Relaxed surfaces of Ga6Te5Se (P-1)

Miller indices refer to the conventional cell with roughly a = 8.9 Å, b = 8.1 Å, c = 10.4 Å, alpha = 90.0°, beta = 104.9°, gamma = 76.9°. A slab's termination, or an adsorbate's site, needn't be the most stable one. Unless it was free, the lattice is the bulk crystal's, which may come from another functional.

A (10-1) slab (24 Ga, 4 Se and 20 Te atoms), relaxed in r2SCAN+rVV10:
48
Lattice="8.0597 0 0 -2.0169 11.6799 0 0 0 27.204" pbc="T T F"
Te 4.019 8.968 7.117
Se -0.012 8.967 7.368
Te 1.991 5.362 7.89
Te 6.046 5.368 7.883
Te 0.012 0.873 7.986
Te 4.002 0.852 8.011
Ga 1.961 7.948 8.498
Ga 6.075 7.949 8.499
Ga -0.02 10.966 8.802
Ga 4.03 11.02 8.769
Ga -0.016 4.771 9.535
Ga 4.024 4.776 9.524
Ga -0.001 2.44 10.166
Ga 4.012 2.432 10.182
Ga 1.999 7.876 10.918
Ga 6.036 7.925 10.922
Ga -0.064 10.946 11.224
Ga 4.071 10.926 11.191
Te -0.02 6.346 11.713
Te 4.025 6.356 11.699
Te 6.05 1.826 11.803
Te 1.991 1.852 11.834
Se 6.029 9.921 12.359
Te 2.009 9.922 12.566
Te 6.025 4.546 14.638
Se 2.005 4.547 14.844
Te 0 0.936 15.37
Te 4 0.962 15.401
Te -0.007 8.122 15.491
Te 4.008 8.113 15.504
Ga 0.037 3.522 15.98
Ga 3.963 3.542 16.013
Ga 1.997 6.543 16.282
Ga 6.034 6.592 16.286
Ga 1.991 0.348 17.038
Ga 6.038 0.356 17.022
Ga -0.01 9.697 17.669
Ga 4.009 9.692 17.68
Ga 4.004 3.448 18.435
Ga -0.006 3.502 18.402
Ga 1.958 6.519 18.705
Ga 6.072 6.52 18.706
Te 1.979 1.915 19.218
Te 6.048 1.936 19.193
Te 1.987 9.1 19.321
Te 6.042 9.106 19.314
Se -0.014 5.501 19.836
Te 4.014 5.5 20.087
